Relaxed structures: P6222 NbSi2(10-10) on I4/mmm Rb2CaH4(001)

4 cells of NbSi2(10-10) on 6 of Rb2CaH4(001), with [0001] along [1-10]; the film is strained by −1.1% and −4.1% in the plane and +1.4% along its normal. The learned potential PET-MAD placed the film on the substrate, for up to three pairs of terminations. DFT then relaxed up to 6 Å on each side of the interface, with the rest of the substrate held and the rest of the film rigid, and the same atoms of each slab alone.

The interface (18 Ca, 72 H, 36 Nb, 36 Rb and 72 Si atoms), relaxed in r2SCAN+rVV10:
234
Lattice="4.459 4.459 0 -13.3771 13.3771 0 0 0 46.08" pbc="T T F"
H 0 4.451 6.518
H -4.459 8.91 6.518
H 0 8.91 6.518
H -8.918 13.369 6.518
H -4.459 13.369 6.518
H -8.918 17.828 6.518
Rb -2.229 6.683 6.614
Rb 2.23 6.684 6.614
Rb -6.689 11.143 6.614
Rb -2.229 11.143 6.614
Rb -11.148 15.601 6.614
Rb -6.688 15.601 6.614
Ca -0.001 0.001 8.81
H 0.004 2.231 8.83
Ca -4.46 4.46 8.81
H -2.232 4.461 8.827
Ca -0.001 4.46 8.81
H 2.227 4.461 8.827
H -4.456 6.69 8.83
H 0.003 6.69 8.83
Ca -8.919 8.919 8.81
H -6.691 8.92 8.827
Ca -4.46 8.919 8.81
H -2.232 8.92 8.827
H -8.915 11.149 8.83
H -4.456 11.149 8.83
H -11.15 13.379 8.827
Ca -8.919 13.378 8.81
H -6.691 13.379 8.827
H -8.915 15.608 8.83
Rb -2.23 2.229 10.984
Rb 2.229 2.229 10.984
Rb -6.689 6.689 10.984
Rb -2.229 6.689 10.984
Rb -11.148 11.148 10.984
Rb -6.689 11.148 10.984
H 0 0 11.107
H -4.459 4.459 11.107
H 0 4.459 11.107
H -8.918 8.918 11.107
H -4.459 8.918 11.107
H -8.918 13.377 11.107
H -2.229 2.229 13.86
H 2.229 2.229 13.86
H -6.688 6.689 13.86
H -2.229 6.689 13.86
H -11.148 11.148 13.86
H -6.689 11.148 13.86
Rb 0 0 13.983
Rb -4.459 4.459 13.983
Rb 0 4.459 13.983
Rb -8.918 8.918 13.983
Rb -4.459 8.918 13.983
Rb -8.918 13.377 13.983
Ca -2.23 2.229 16.162
H 0 2.229 16.162
Ca 2.229 2.229 16.162
H -2.229 4.459 16.162
H 2.229 4.459 16.162
Ca -6.689 6.689 16.162
H -4.459 6.688 16.162
Ca -2.229 6.689 16.162
H 0 6.688 16.162
H -6.689 8.918 16.162
H -2.229 8.918 16.162
Ca -11.148 11.148 16.162
H -8.918 11.148 16.162
Ca -6.689 11.148 16.162
H -4.459 11.148 16.162
H -11.148 13.377 16.162
H -6.689 13.377 16.162
H -8.918 15.607 16.162
Rb 0 0 18.34
Rb -4.459 4.459 18.34
Rb 0 4.459 18.34
Rb -8.918 8.918 18.34
Rb -4.459 8.918 18.34
Rb -8.918 13.377 18.34
H -2.23 2.229 18.463
H 2.229 2.229 18.463
H -6.689 6.689 18.463
H -2.229 6.689 18.463
H -11.148 11.148 18.463
H -6.689 11.148 18.463
H 0 0 21.216
H -4.459 4.459 21.216
H 0 4.459 21.216
H -8.918 8.918 21.216
H -4.459 8.918 21.216
H -8.918 13.377 21.216
Rb -2.229 2.229 21.34
Rb 2.229 2.229 21.34
Rb -6.688 6.689 21.34
Rb -2.229 6.689 21.34
Rb -11.148 11.148 21.34
Rb -6.689 11.148 21.34
H 0.051 2.273 23.304
H 0.103 6.751 23.345
H -6.707 8.845 23.315
H -8.702 11.124 23.288
Ca -4.364 4.488 23.437
H -2.191 4.501 23.361
Ca 0.031 4.493 23.388
H 2.271 4.537 23.407
H -4.465 6.687 23.409
Ca -0.01 0.11 23.461
H -2.228 8.762 23.49
Ca -4.551 8.881 23.518
H -11.197 13.274 23.579
Ca -8.993 13.252 23.552
H -9.126 15.597 23.56
H -4.466 11.137 23.657
Ca -8.852 8.988 23.775
H -6.733 13.528 23.779
Rb -2.037 10.676 25.416
H 0.127 4.671 25.517
Rb -1.74 6.679 25.575
Rb 2.143 6.747 25.564
Rb 2.115 2.651 25.66
Rb -6.611 11.383 25.802
H -3.952 4.734 25.928
Rb -7.739 15.845 25.899
H 0.041 0.896 25.998
H -9.505 11.559 26.034
H -7.952 8.492 26.187
H -5.585 8.573 26.335
Nb -3.596 4.796 27.945
Nb -6.861 8.259 27.859
Nb -0.116 1.378 27.975
Nb -9.961 11.564 27.951
Si -6.463 13.813 28.521
Si -9.348 13.863 28.494
Si 0.539 3.687 28.565
Si 3.555 3.661 28.612
Si 0.171 7.018 28.561
Si -3.18 10.474 28.571
Si -2.838 7.019 28.659
Si -6.086 10.373 28.765
Si -1.844 3.135 29.043
Si -5.219 6.536 29.034
Si -11.754 13.164 29.059
Si -8.496 9.841 29.156
Nb 1.941 5.305 29.975
Nb -1.157 5.418 29.983
Nb -1.418 8.688 29.983
Nb -4.444 8.78 30.024
Nb -4.743 12.043 30.043
Nb -7.801 12.17 29.973
Nb -8.033 15.38 30.016
Nb -11.197 15.474 29.996
Si -3.517 4.826 30.746
Si -6.822 8.185 30.733
Si -0.166 1.477 30.758
Si -10.146 11.54 30.774
Si 0.538 3.738 31.396
Si 3.62 3.673 31.396
Si 0.256 7.015 31.382
Si -2.786 7.076 31.412
Si -6.115 10.432 31.434
Si -3.079 10.398 31.414
Si -6.407 13.742 31.412
Si -9.474 13.808 31.392
Nb -1.835 3.156 32.074
Nb -5.167 6.504 32.077
Nb -8.49 9.854 32.081
Nb -11.84 13.196 32.08
Si 2.139 2.189 32.725
Si 2.02 5.245 32.712
Si -1.2 5.52 32.726
Si -1.319 8.593 32.724
Si -4.54 8.869 32.736
Si -4.66 11.955 32.745
Si -7.888 12.228 32.722
Si -8.008 15.292 32.733
Si -0.149 1.488 33.397
Si -3.493 4.834 33.402
Si -6.829 8.178 33.412
Si -10.172 11.523 33.4
Nb 0.511 3.816 34.173
Nb 0.315 6.965 34.173
Nb -2.834 7.16 34.173
Nb -3.029 10.309 34.173
Nb -6.178 10.504 34.173
Nb -6.373 13.653 34.173
Nb -9.522 13.849 34.173
Nb -9.718 16.998 34.173
Si -1.817 3.161 34.97
Si -5.161 6.505 34.97
Si -8.506 9.849 34.97
Si -11.85 13.193 34.97
Si 1.967 5.334 35.603
Si -1.138 5.445 35.607
Si -1.377 8.679 35.603
Si -4.482 8.789 35.607
Si -4.722 12.023 35.603
Si -7.826 12.134 35.607
Si -8.066 15.367 35.603
Si -11.171 15.478 35.607
Nb -0.144 1.49 36.25
Nb -3.489 4.834 36.25
Nb -6.833 8.178 36.25
Nb -10.177 11.522 36.25
Si 0.447 3.866 36.9
Si 0.389 6.913 36.897
Si -2.898 7.21 36.9
Si -2.956 10.257 36.897
Si -6.242 10.555 36.9
Si -6.3 13.601 36.897
Si -9.586 13.899 36.9
Si -9.644 16.946 36.897
Si -1.814 3.161 37.786
Si -5.158 6.505 37.786
Si -8.503 9.849 37.786
Si -11.847 13.193 37.786
Nb 2.175 2.207 38.328
Nb 2.008 5.224 38.325
Nb -1.169 5.551 38.328
Nb -1.337 8.569 38.325
Nb -4.513 8.896 38.328
Nb -4.681 11.913 38.325
Nb -7.857 12.24 38.328
Nb -8.025 15.257 38.325
Si -0.139 1.489 39.105
Si -3.483 4.833 39.105
Si -6.828 8.177 39.105
Si -10.172 11.521 39.105
Si 0.212 3.777 39.575
Si 0.636 7.005 39.572
Si -3.133 7.122 39.575
Si -2.709 10.349 39.572
Si -6.477 10.466 39.575
Si -6.053 13.693 39.572
Si -9.821 13.81 39.575
Si -9.397 17.037 39.572

The strained slab of P6222 NbSi2(10-10) alone (36 Nb and 72 Si atoms), relaxed in r2SCAN+rVV10:
108
Lattice="4.459 4.459 0 -13.3771 13.3771 0 0 0 25.6" pbc="T T F"
Nb -0.134 1.5 7.026
Nb -3.478 4.844 7.026
Nb -6.822 8.189 7.026
Nb -10.167 11.533 7.026
Si 3.556 3.687 7.465
Si 0.639 3.771 7.464
Si 0.211 7.031 7.464
Si -2.704 7.116 7.463
Si -3.133 10.375 7.465
Si -6.049 10.46 7.464
Si -6.476 13.719 7.465
Si -9.394 13.804 7.465
Si -1.805 3.172 8.102
Si -5.149 6.517 8.102
Si -8.493 9.862 8.102
Si -11.838 13.205 8.102
Nb 1.984 5.332 8.941
Nb -1.134 5.47 8.942
Nb -1.36 8.677 8.941
Nb -4.478 8.815 8.942
Nb -4.704 12.021 8.941
Nb -7.822 12.159 8.942
Nb -8.049 15.365 8.942
Nb -11.167 15.503 8.942
Si -0.132 1.5 9.724
Si -3.477 4.844 9.724
Si -6.821 8.188 9.724
Si -10.165 11.532 9.724
Si 3.631 3.693 10.342
Si 0.563 3.766 10.342
Si 0.287 7.037 10.342
Si -2.781 7.11 10.342
Si -3.057 10.382 10.342
Si -6.125 10.454 10.342
Si -6.401 13.726 10.342
Si -9.47 13.798 10.342
Nb -1.804 3.172 11.036
Nb -5.149 6.516 11.036
Nb -8.493 9.861 11.036
Nb -11.837 13.205 11.036
Si 2.155 2.199 11.67
Si 2.04 5.26 11.669
Si -1.189 5.543 11.67
Si -1.304 8.605 11.67
Si -4.534 8.887 11.67
Si -4.649 11.949 11.67
Si -7.878 12.231 11.67
Si -7.993 15.293 11.67
Si -0.132 1.5 12.361
Si -3.477 4.844 12.36
Si -6.821 8.189 12.361
Si -10.165 11.533 12.361
Nb 0.523 3.827 13.119
Nb 0.327 6.976 13.118
Nb -2.821 7.171 13.119
Nb -3.017 10.32 13.118
Nb -6.166 10.516 13.119
Nb -6.361 13.665 13.118
Nb -9.51 13.86 13.119
Nb -9.706 17.009 13.118
Si -1.805 3.172 13.916
Si -5.149 6.516 13.916
Si -8.493 9.861 13.916
Si -11.838 13.205 13.916
Si 1.979 5.346 14.549
Si -1.365 8.69 14.549
Si -4.709 12.034 14.549
Si -8.054 15.379 14.549
Si -1.125 5.457 14.553
Si -4.47 8.801 14.553
Si -7.814 12.145 14.553
Si -11.158 15.489 14.553
Nb -0.132 1.501 15.196
Nb -3.476 4.845 15.196
Nb -6.821 8.19 15.196
Nb -10.165 11.534 15.196
Si 0.459 3.878 15.846
Si 0.401 6.924 15.843
Si -2.885 7.222 15.846
Si -2.943 10.269 15.843
Si -6.23 10.566 15.846
Si -6.288 13.613 15.843
Si -9.574 13.91 15.846
Si -9.632 16.957 15.843
Si -1.802 3.172 16.732
Si -5.146 6.516 16.732
Si -8.491 9.861 16.732
Si -11.835 13.205 16.732
Nb 2.188 2.219 17.274
Nb 2.02 5.236 17.271
Nb -1.157 5.563 17.274
Nb -1.324 8.58 17.271
Nb -4.501 8.907 17.274
Nb -4.669 11.924 17.271
Nb -7.845 12.252 17.274
Nb -8.013 15.269 17.271
Si -0.127 1.5 18.051
Si -3.471 4.844 18.051
Si -6.815 8.188 18.051
Si -10.16 11.533 18.051
Si 0.224 3.789 18.52
Si 0.648 7.016 18.517
Si -3.12 7.133 18.52
Si -2.696 10.36 18.517
Si -6.465 10.477 18.52
Si -6.041 13.704 18.517
Si -9.809 13.821 18.52
Si -9.385 17.049 18.517

The interface (18 Ca, 72 H, 36 Nb, 36 Rb and 72 Si atoms), relaxed in r2SCAN+rVV10:
234
Lattice="4.459 4.459 0 -13.3771 13.3771 0 0 0 48" pbc="T T F"
H 0 4.451 7.178
H -4.459 8.91 7.178
H 0 8.91 7.178
H -8.918 13.369 7.178
H -4.459 13.369 7.178
H -8.918 17.828 7.178
Rb -2.229 6.683 7.275
Rb 2.23 6.684 7.275
Rb -6.689 11.143 7.275
Rb -2.229 11.143 7.275
Rb -11.148 15.601 7.275
Rb -6.688 15.601 7.275
Ca -0.001 0.001 9.47
H 0.004 2.231 9.491
Ca -4.46 4.46 9.47
H -2.232 4.461 9.488
Ca -0.001 4.46 9.47
H 2.227 4.461 9.488
H -4.456 6.69 9.491
H 0.003 6.69 9.491
Ca -8.919 8.919 9.47
H -6.691 8.92 9.488
Ca -4.46 8.919 9.47
H -2.232 8.92 9.488
H -8.915 11.149 9.491
H -4.456 11.149 9.491
H -11.15 13.379 9.488
Ca -8.919 13.378 9.47
H -6.691 13.379 9.488
H -8.915 15.608 9.491
Rb -2.23 2.229 11.644
Rb 2.229 2.229 11.644
Rb -6.689 6.689 11.644
Rb -2.229 6.689 11.644
Rb -11.148 11.148 11.644
Rb -6.689 11.148 11.644
H 0 0 11.768
H -4.459 4.459 11.768
H 0 4.459 11.768
H -8.918 8.918 11.768
H -4.459 8.918 11.768
H -8.918 13.377 11.768
H -2.229 2.229 14.521
H 2.229 2.229 14.521
H -6.688 6.689 14.521
H -2.229 6.689 14.521
H -11.148 11.148 14.521
H -6.689 11.148 14.521
Rb 0 0 14.644
Rb -4.459 4.459 14.644
Rb 0 4.459 14.644
Rb -8.918 8.918 14.644
Rb -4.459 8.918 14.644
Rb -8.918 13.377 14.644
Ca -2.23 2.229 16.822
H 0 2.229 16.822
Ca 2.229 2.229 16.822
H -2.229 4.459 16.822
H 2.229 4.459 16.822
Ca -6.689 6.689 16.822
H -4.459 6.688 16.822
Ca -2.229 6.689 16.822
H 0 6.688 16.822
H -6.689 8.918 16.822
H -2.229 8.918 16.822
Ca -11.148 11.148 16.822
H -8.918 11.148 16.822
Ca -6.689 11.148 16.822
H -4.459 11.148 16.822
H -11.148 13.377 16.822
H -6.689 13.377 16.822
H -8.918 15.607 16.822
Rb 0 0 19.001
Rb -4.459 4.459 19.001
Rb 0 4.459 19.001
Rb -8.918 8.918 19.001
Rb -4.459 8.918 19.001
Rb -8.918 13.377 19.001
H -2.23 2.229 19.124
H 2.229 2.229 19.124
H -6.689 6.689 19.124
H -2.229 6.689 19.124
H -11.148 11.148 19.124
H -6.689 11.148 19.124
H 0 0 21.877
H -4.459 4.459 21.877
H 0 4.459 21.877
H -8.918 8.918 21.877
H -4.459 8.918 21.877
H -8.918 13.377 21.877
Rb -2.229 2.229 22
Rb 2.229 2.229 22
Rb -6.688 6.689 22
Rb -2.229 6.689 22
Rb -11.148 11.148 22
Rb -6.689 11.148 22
Ca -4.513 13.32 24.027
Ca -4.441 4.486 24.059
H -4.456 6.656 24.114
H -8.948 11.053 24.139
Ca -13.338 13.406 24.066
H -11.168 13.373 24.142
H -6.692 13.386 24.091
H 0.051 2.239 24.22
H -2.236 4.482 24.195
Ca 0.035 4.521 24.208
H 2.302 4.526 24.195
H 0.031 6.762 24.153
H -6.774 8.846 24.213
Ca -4.494 8.881 24.212
H -2.196 8.925 24.237
H -4.509 11.133 24.172
Ca -8.934 13.325 24.223
H -8.934 15.647 24.292
H 0.08 4.596 26.378
H -4.539 8.853 26.374
H -8.812 13.093 26.361
Rb -6.729 15.308 26.529
Rb -2.038 2.439 26.566
Rb 2.308 2.522 26.602
Rb -2.466 11.055 26.56
Rb -2.125 6.818 26.663
Rb -6.938 10.77 26.7
H -5.204 12.672 27.638
H 0.216 1.277 27.721
H -3.291 4.614 27.669
Si -3.273 4.8 29.204
Si -1.852 9.004 29.244
Si -5.197 12.434 29.19
Si -8.726 15.704 29.238
Si 0.187 1.487 29.259
Si -6.473 8.309 29.415
Si -9.729 11.633 29.431
Si 1.314 5.547 29.46
Si -0.988 5.229 29.901
Si -4.147 8.61 29.882
Si -7.453 11.985 29.946
Si -10.933 15.268 29.98
Nb -1.626 2.889 30.631
Nb 3.177 4.222 30.643
Nb -4.945 6.301 30.611
Nb -3.491 10.952 30.613
Nb -11.652 12.929 30.625
Nb -6.829 14.334 30.636
Nb -0.16 7.537 30.65
Nb -8.282 9.682 30.655
Si -9.229 13.631 31.222
Si 0.758 3.579 31.313
Si -2.573 6.958 31.316
Si -5.853 10.26 31.339
Si -1.854 9.18 32.027
Si 0.072 1.316 32.09
Si -3.283 4.683 32.068
Si 1.479 5.816 32.09
Si -6.591 8.038 32.064
Si -9.924 11.401 32.085
Si -5.176 12.547 32.07
Si -8.562 15.854 32.059
Nb -0.905 5.247 32.718
Nb -7.549 11.956 32.72
Nb -10.929 15.286 32.728
Nb -4.218 8.609 32.758
Si -1.508 2.891 33.356
Si 3.073 4.26 33.383
Si -4.853 6.242 33.358
Si -0.272 7.61 33.372
Si -8.185 9.602 33.384
Si -3.605 10.972 33.355
Si -11.533 12.922 33.359
Si -6.956 14.319 33.352
Si 0.78 3.587 34.029
Si -2.559 6.929 34.033
Si -5.896 10.277 34.036
Si -9.245 13.619 34.029
Nb 0.132 1.259 34.821
Nb -3.212 4.604 34.821
Nb 1.443 5.914 34.821
Nb -6.556 7.948 34.821
Nb -1.902 9.258 34.821
Nb -9.9 11.292 34.821
Nb -5.246 12.602 34.821
Nb -8.59 15.947 34.821
Si -0.884 5.259 35.591
Si -4.229 8.603 35.591
Si -7.573 11.947 35.591
Si -10.917 15.291 35.591
Si -1.583 2.971 36.262
Si 3.161 4.201 36.266
Si -4.927 6.315 36.262
Si -0.184 7.546 36.266
Si -8.272 9.659 36.262
Si -3.528 10.89 36.266
Si -11.616 13.003 36.262
Si -6.872 14.234 36.266
Nb 0.788 3.588 36.888
Nb -2.557 6.932 36.888
Nb -5.901 10.276 36.888
Nb -9.245 13.621 36.888
Si 0.164 1.248 37.605
Si -3.18 4.593 37.605
Si 1.42 5.922 37.611
Si -6.525 7.937 37.605
Si -1.924 9.266 37.611
Si -9.869 11.281 37.605
Si -5.268 12.61 37.611
Si -8.613 15.955 37.611
Si -0.884 5.26 38.203
Si -4.228 8.604 38.203
Si -7.572 11.948 38.203
Si -10.917 15.293 38.203
Nb -1.555 2.96 38.996
Nb 3.137 4.212 38.999
Nb -4.899 6.305 38.996
Nb -0.207 7.557 38.999
Nb -8.243 9.649 38.996
Nb -3.552 10.901 38.999
Nb -11.588 12.993 38.996
Nb -6.896 14.245 38.999
Si 0.79 3.585 39.825
Si -2.554 6.93 39.825
Si -5.898 10.274 39.825
Si -9.242 13.618 39.825
Si 0.113 1.216 40.538
Si -3.231 4.56 40.538
Si -6.575 7.904 40.538
Si -9.92 11.249 40.538
Si 1.475 5.963 40.552
Si -1.87 9.307 40.552
Si -5.214 12.651 40.552
Si -8.558 15.996 40.552
Nb -0.88 5.262 40.862
Nb -4.224 8.606 40.862
Nb -7.568 11.95 40.862
Nb -10.913 15.294 40.862

The strained slab of P6222 NbSi2(10-10) alone (36 Nb and 72 Si atoms), relaxed in r2SCAN+rVV10:
108
Lattice="4.459 4.459 0 -13.3771 13.3771 0 0 0 25.6" pbc="T T F"
Si 0.201 1.558 7.036
Si -3.144 4.902 7.035
Si 1.373 5.601 7.034
Si -6.487 8.247 7.036
Si -1.97 8.945 7.033
Si -9.832 11.591 7.035
Si -5.315 12.29 7.034
Si -8.659 15.634 7.034
Si -0.885 5.251 7.586
Si -4.228 8.595 7.586
Si -7.573 11.939 7.586
Si -10.917 15.283 7.586
Nb -1.615 2.931 8.29
Nb 3.188 4.227 8.291
Nb -4.96 6.275 8.29
Nb -0.156 7.571 8.291
Nb -8.304 9.62 8.29
Nb -3.5 10.915 8.291
Nb -11.648 12.964 8.29
Nb -6.845 14.26 8.291
Si 0.787 3.578 8.957
Si -2.557 6.923 8.957
Si -5.901 10.267 8.957
Si -9.246 13.611 8.957
Si 0.087 1.331 9.724
Si -3.257 4.676 9.723
Si 1.486 5.826 9.723
Si -6.601 8.02 9.724
Si -1.858 9.17 9.723
Si -9.945 11.364 9.724
Si -5.202 12.514 9.723
Si -8.547 15.858 9.723
Nb -0.885 5.25 10.399
Nb -4.229 8.595 10.399
Nb -7.574 11.939 10.399
Nb -10.918 15.283 10.399
Si -1.5 2.889 11.023
Si 3.073 4.267 11.024
Si -4.844 6.233 11.023
Si -0.271 7.611 11.024
Si -8.188 9.578 11.023
Si -3.615 10.956 11.024
Si -11.532 12.922 11.023
Si -6.959 14.3 11.024
Si 0.787 3.578 11.7
Si -2.558 6.922 11.7
Si -5.902 10.267 11.7
Si -9.246 13.611 11.7
Nb 0.132 1.251 12.482
Nb -3.212 4.595 12.482
Nb 1.442 5.905 12.482
Nb -6.557 7.939 12.482
Nb -1.902 9.249 12.482
Nb -9.901 11.284 12.482
Nb -5.246 12.594 12.482
Nb -8.591 15.938 12.482
Si -0.885 5.25 13.252
Si -4.229 8.594 13.252
Si -7.574 11.938 13.252
Si -10.918 15.283 13.252
Si -1.584 2.962 13.923
Si 3.16 4.193 13.927
Si -4.928 6.306 13.923
Si -0.184 7.537 13.927
Si -8.272 9.651 13.923
Si -3.528 10.881 13.927
Si -11.617 12.995 13.923
Si -6.873 14.226 13.927
Nb 0.787 3.579 14.549
Nb -2.557 6.923 14.549
Nb -5.902 10.268 14.549
Nb -9.246 13.612 14.549
Si 0.163 1.24 15.266
Si -3.181 4.584 15.266
Si 1.42 5.913 15.272
Si -6.525 7.928 15.266
Si -1.925 9.257 15.272
Si -9.87 11.273 15.266
Si -5.269 12.602 15.272
Si -8.613 15.946 15.272
Si -0.884 5.251 15.863
Si -4.229 8.595 15.863
Si -7.573 11.94 15.863
Si -10.917 15.284 15.863
Nb -1.556 2.952 16.657
Nb 3.136 4.204 16.66
Nb -4.9 6.296 16.657
Nb -0.208 7.548 16.66
Nb -8.244 9.64 16.657
Nb -3.552 10.892 16.66
Nb -11.588 12.985 16.657
Nb -6.896 14.237 16.66
Si 0.79 3.577 17.486
Si -2.555 6.921 17.486
Si -5.899 10.265 17.486
Si -9.243 13.61 17.486
Si 0.112 1.207 18.198
Si -3.232 4.552 18.198
Si 1.474 5.954 18.213
Si -6.576 7.896 18.198
Si -1.87 9.299 18.213
Si -9.92 11.24 18.198
Si -5.214 12.643 18.213
Si -8.559 15.987 18.213
Nb -0.881 5.253 18.523
Nb -4.225 8.597 18.523
Nb -7.569 11.942 18.523
Nb -10.913 15.286 18.523

The interface (18 Ca, 72 H, 36 Nb, 36 Rb and 72 Si atoms), relaxed in r2SCAN+rVV10:
234
Lattice="4.459 4.459 0 -13.3771 13.3771 0 0 0 48" pbc="T T F"
H 0 4.451 6.975
H -4.459 8.91 6.975
H 0 8.91 6.975
H -8.918 13.369 6.975
H -4.459 13.369 6.975
H -8.918 17.828 6.975
Rb -2.229 6.683 7.071
Rb 2.23 6.684 7.071
Rb -6.689 11.143 7.071
Rb -2.229 11.143 7.071
Rb -11.148 15.601 7.071
Rb -6.688 15.601 7.071
Ca -0.001 0.001 9.267
H 0.004 2.231 9.287
Ca -4.46 4.46 9.267
H -2.232 4.461 9.284
Ca -0.001 4.46 9.267
H 2.227 4.461 9.284
H -4.456 6.69 9.287
H 0.003 6.69 9.287
Ca -8.919 8.919 9.267
H -6.691 8.92 9.284
Ca -4.46 8.919 9.267
H -2.232 8.92 9.284
H -8.915 11.149 9.287
H -4.456 11.149 9.287
H -11.15 13.379 9.284
Ca -8.919 13.378 9.267
H -6.691 13.379 9.284
H -8.915 15.608 9.287
Rb -2.23 2.229 11.441
Rb 2.229 2.229 11.441
Rb -6.689 6.689 11.441
Rb -2.229 6.689 11.441
Rb -11.148 11.148 11.441
Rb -6.689 11.148 11.441
H 0 0 11.564
H -4.459 4.459 11.564
H 0 4.459 11.564
H -8.918 8.918 11.564
H -4.459 8.918 11.564
H -8.918 13.377 11.564
H -2.229 2.229 14.317
H 2.229 2.229 14.317
H -6.688 6.689 14.317
H -2.229 6.689 14.317
H -11.148 11.148 14.317
H -6.689 11.148 14.317
Rb 0 0 14.44
Rb -4.459 4.459 14.44
Rb 0 4.459 14.44
Rb -8.918 8.918 14.44
Rb -4.459 8.918 14.44
Rb -8.918 13.377 14.44
Ca -2.23 2.229 16.619
H 0 2.229 16.619
Ca 2.229 2.229 16.619
H -2.229 4.459 16.619
H 2.229 4.459 16.619
Ca -6.689 6.689 16.619
H -4.459 6.688 16.619
Ca -2.229 6.689 16.619
H 0 6.688 16.619
H -6.689 8.918 16.619
H -2.229 8.918 16.619
Ca -11.148 11.148 16.619
H -8.918 11.148 16.619
Ca -6.689 11.148 16.619
H -4.459 11.148 16.619
H -11.148 13.377 16.619
H -6.689 13.377 16.619
H -8.918 15.607 16.619
Rb 0 0 18.797
Rb -4.459 4.459 18.797
Rb 0 4.459 18.797
Rb -8.918 8.918 18.797
Rb -4.459 8.918 18.797
Rb -8.918 13.377 18.797
H -2.23 2.229 18.921
H 2.229 2.229 18.921
H -6.689 6.689 18.921
H -2.229 6.689 18.921
H -11.148 11.148 18.921
H -6.689 11.148 18.921
H 0 0 21.673
H -4.459 4.459 21.673
H 0 4.459 21.673
H -8.918 8.918 21.673
H -4.459 8.918 21.673
H -8.918 13.377 21.673
Rb -2.229 2.229 21.797
Rb 2.229 2.229 21.797
Rb -6.688 6.689 21.797
Rb -2.229 6.689 21.797
Rb -11.148 11.148 21.797
Rb -6.689 11.148 21.797
H -2.232 8.904 23.838
Ca 0.009 4.464 23.868
H -4.494 6.659 23.877
Ca -8.895 8.937 23.857
H -11.127 13.395 23.904
H -8.879 15.634 23.906
Ca 0.018 0.024 24.013
H 0.059 6.638 24.021
H -6.715 8.937 23.998
Ca -4.459 8.886 23.958
Ca -0.002 8.887 23.981
H -8.869 11.131 23.987
H -4.472 11.186 24.006
Ca -8.889 13.405 23.968
H -6.622 13.389 24.017
H -0.027 2.28 24.076
H -2.183 4.446 24.061
H 2.202 4.471 24.106
H -4.428 8.941 26.147
Rb -2.259 10.929 26.134
H -0.056 8.921 26.182
Rb -6.606 11.186 26.189
H -13.311 13.34 26.245
H -8.855 13.331 26.154
Rb -11.084 11.334 26.265
Rb -2.176 2.285 26.387
Rb -2.458 6.665 26.488
Rb -10.863 15.581 26.511
H -8.677 9.23 27.033
H -0.576 4.486 27.808
Si -8.732 9.583 28.6
Si -12.374 13.178 29.056
Si -5.756 6.902 29.227
Si -1.313 8.832 29.188
Si -3.25 3.937 29.302
Si 1.933 4.895 29.341
Si -4.832 11.725 29.264
Si -8.187 15.141 29.274
Nb -0.595 4.444 29.701
Nb -7.224 11.218 30.018
Nb -3.609 7.922 30.066
Si -6.32 13.682 30.143
Nb -10.477 14.459 30.112
Si -3.164 10.39 30.407
Si -9.808 16.875 30.416
Si -1.198 2.151 30.552
Si 0.291 6.652 30.616
Si -7.746 8.901 30.745
Si -4.355 5.61 30.756
Si -11.035 12.146 30.774
Si 1.135 2.824 30.979
Si -2.021 6.159 31.135
Si -5.438 9.529 31.125
Si -8.773 12.84 31.289
Nb -2.785 3.832 32.018
Nb -6.11 7.217 32.03
Nb -1.452 8.497 32.025
Nb -4.837 11.876 32.007
Nb -12.805 13.862 31.992
Nb 1.892 5.093 32.051
Nb -9.454 10.49 32.072
Nb -8.175 15.187 32.06
Si -0.458 4.463 32.801
Si -3.769 7.853 32.8
Si -7.132 11.178 32.809
Si -10.498 14.527 32.825
Si -1.132 2.195 33.439
Si -3.086 10.132 33.439
Si -4.492 5.565 33.481
Si 0.254 6.753 33.456
Si -7.834 8.894 33.492
Si -11.191 12.246 33.489
Si -6.457 13.465 33.465
Si -9.788 16.803 33.462
Nb 1.214 2.818 34.126
Nb -2.112 6.167 34.103
Nb -5.455 9.51 34.106
Nb -8.818 12.854 34.121
Si -2.737 3.803 34.796
Si 1.838 5.179 34.799
Si -6.081 7.147 34.796
Si -1.506 8.523 34.799
Si -9.425 10.491 34.796
Si -4.85 11.868 34.799
Si -12.77 13.835 34.796
Si -8.195 15.212 34.799
Si -0.451 4.492 35.46
Si -3.795 7.836 35.46
Si -7.14 11.181 35.46
Si -10.484 14.525 35.46
Nb -1.106 2.161 36.208
Nb -4.45 5.505 36.208
Nb 0.204 6.822 36.208
Nb -7.794 8.85 36.208
Nb -3.14 10.166 36.208
Nb -11.139 12.194 36.208
Nb -6.484 13.51 36.208
Nb -9.829 16.855 36.208
Si 1.221 2.819 37.02
Si -2.123 6.163 37.02
Si -5.468 9.508 37.02
Si -8.812 12.852 37.02
Si 0.513 0.516 37.684
Si -2.831 3.861 37.684
Si 1.934 5.121 37.688
Si -6.175 7.205 37.684
Si -1.411 8.465 37.688
Si -9.52 10.549 37.684
Si -4.755 11.809 37.688
Si -8.099 15.153 37.688
Nb -0.45 4.493 38.255
Nb -3.795 7.837 38.255
Nb -7.139 11.181 38.255
Nb -10.483 14.526 38.255
Si -1.038 2.17 39.069
Si -4.382 5.514 39.069
Si 0.14 6.811 39.075
Si -7.726 8.858 39.069
Si -3.205 10.156 39.075
Si -11.07 12.203 39.069
Si -6.549 13.5 39.075
Si -9.893 16.844 39.075
Si 1.223 2.822 39.65
Si -2.122 6.166 39.65
Si -5.466 9.511 39.65
Si -8.81 12.855 39.65
Nb -2.766 3.787 40.353
Nb 1.867 5.199 40.355
Nb -6.11 7.132 40.353
Nb -1.477 8.543 40.355
Nb -9.455 10.476 40.353
Nb -4.821 11.888 40.355
Nb -12.799 13.82 40.353
Nb -8.165 15.232 40.355
Si -0.448 4.488 41.052
Si -3.792 7.833 41.052
Si -7.137 11.177 41.052
Si -10.481 14.521 41.052
